Relaxed structures: Fm-3m Cu(111) on Pm-3m TbZn(111)

4 cells of Cu(111) on 1 of TbZn(111), with [01-1] along [10-1]; the film is strained by −0.7% and −0.7% in the plane and +0.4% along its normal. The learned potential PET-MAD placed the film on the substrate, for up to three pairs of terminations. DFT then relaxed up to 6 Å on each side of the interface, with the rest of the substrate held and the rest of the film rigid, and the same atoms of each slab alone.

The interface (Cu24Tb6Zn6), relaxed in r2SCAN+rVV10:
36
Lattice="5.0151 0 0 -2.5076 4.3432 0 0 0 38.4" pbc="T T F"
Tb 2.504 4.341 7.699
Zn -0.001 2.892 8.588
Tb 2.51 1.445 9.639
Zn 0.002 0.001 10.663
Tb -0.001 2.894 11.713
Zn 2.508 1.448 12.724
Tb 2.507 4.34 13.744
Zn 0.009 2.885 14.779
Tb 2.503 1.444 15.675
Zn -2.498 4.331 16.929
Tb -0.001 2.886 17.955
Zn 2.49 1.446 18.572
Cu 2.48 4.342 19.723
Cu 1.219 2.175 20.544
Cu 3.748 2.177 20.534
Cu -0.026 4.328 20.533
Cu 1.221 0.706 22.535
Cu 3.761 0.705 22.531
Cu 2.489 2.904 22.536
Cu -0.019 2.888 22.572
Cu -0.006 1.43 24.61
Cu 2.502 1.43 24.591
Cu -1.264 3.605 24.611
Cu 1.249 3.603 24.611
Cu 1.266 2.143 26.665
Cu 3.774 2.143 26.665
Cu 0.013 4.315 26.665
Cu 2.52 4.315 26.665
Cu 1.27 0.688 28.705
Cu 3.778 0.688 28.705
Cu 0.017 2.859 28.705
Cu 2.524 2.859 28.705
Cu 0.017 1.412 30.743
Cu 2.524 1.412 30.743
Cu -1.237 3.584 30.743
Cu 1.27 3.584 30.743

The strained slab of Fm-3m Cu(111) alone (Cu24), relaxed in r2SCAN+rVV10:
24
Lattice="5.0151 0 0 -2.5076 4.3432 0 0 0 24" pbc="T T F"
Cu 1.201 2.17 6.867
Cu 3.709 2.17 6.867
Cu -0.052 4.341 6.867
Cu 2.455 4.341 6.867
Cu 1.2 0.724 8.909
Cu 3.707 0.724 8.909
Cu -0.054 2.895 8.909
Cu 2.453 2.895 8.909
Cu -0.036 1.438 10.965
Cu 2.472 1.438 10.965
Cu -1.29 3.61 10.965
Cu 1.218 3.61 10.965
Cu 1.228 2.157 13.019
Cu 3.736 2.157 13.019
Cu -0.025 4.329 13.019
Cu 2.482 4.329 13.019
Cu 1.232 0.702 15.06
Cu 3.74 0.702 15.06
Cu -0.021 2.873 15.06
Cu 2.486 2.873 15.06
Cu -0.021 1.426 17.097
Cu 2.486 1.426 17.097
Cu -1.275 3.598 17.097
Cu 1.232 3.598 17.097

The interface (Cu24Tb6Zn6), relaxed in r2SCAN+rVV10:
36
Lattice="5.0151 0 0 -2.5076 4.3432 0 0 0 36" pbc="T T F"
Zn 0 2.895 6.564
Tb 2.508 1.445 7.214
Zn 2.506 4.341 8.142
Tb -0.001 2.893 9.313
Zn 2.509 1.449 10.303
Tb 0 0 11.335
Zn 0.002 2.897 12.39
Tb 2.519 1.447 13.482
Zn 0.011 0.002 14.231
Tb 0.012 2.899 15.438
Zn 2.516 1.456 16.661
Tb 0.003 0.012 17.141
Cu 2.52 0.009 18.927
Cu -1.24 2.184 18.929
Cu 1.266 2.183 18.901
Cu 0.014 0.012 19.587
Cu 0.024 2.908 21.06
Cu 1.324 0.761 21.318
Cu 3.74 0.763 21.327
Cu 2.534 2.856 21.323
Cu 0.037 1.467 23.317
Cu -1.206 3.621 23.316
Cu 1.281 3.622 23.318
Cu 2.544 1.456 23.383
Cu 0.049 0.002 25.394
Cu 2.557 0.002 25.394
Cu -1.205 2.173 25.394
Cu 1.303 2.173 25.394
Cu 1.307 0.717 27.435
Cu 3.814 0.717 27.435
Cu 0.053 2.889 27.435
Cu 2.561 2.889 27.435
Cu 0.053 1.442 29.472
Cu 2.561 1.442 29.472
Cu -1.201 3.614 29.472
Cu 1.307 3.614 29.472
